Relaxed crystal structures

Ti2GeSi3 (C2221), relaxed in PBEsol:
{"group": "C222_1", "cell": {"a": 4.817, "b": 8.272, "c": 8.559}, "sites": [["Ti", "4a", 0.2472, 0, 0], ["Ti", "4b", 0, 0.7511, 0.25], ["Ge", "4b", 0, 0.4156, 0.25], ["Si", "4b", 0, 0.0862, 0.25], ["Si", "8c", 0.2442, 0.1651, 0.497]]}
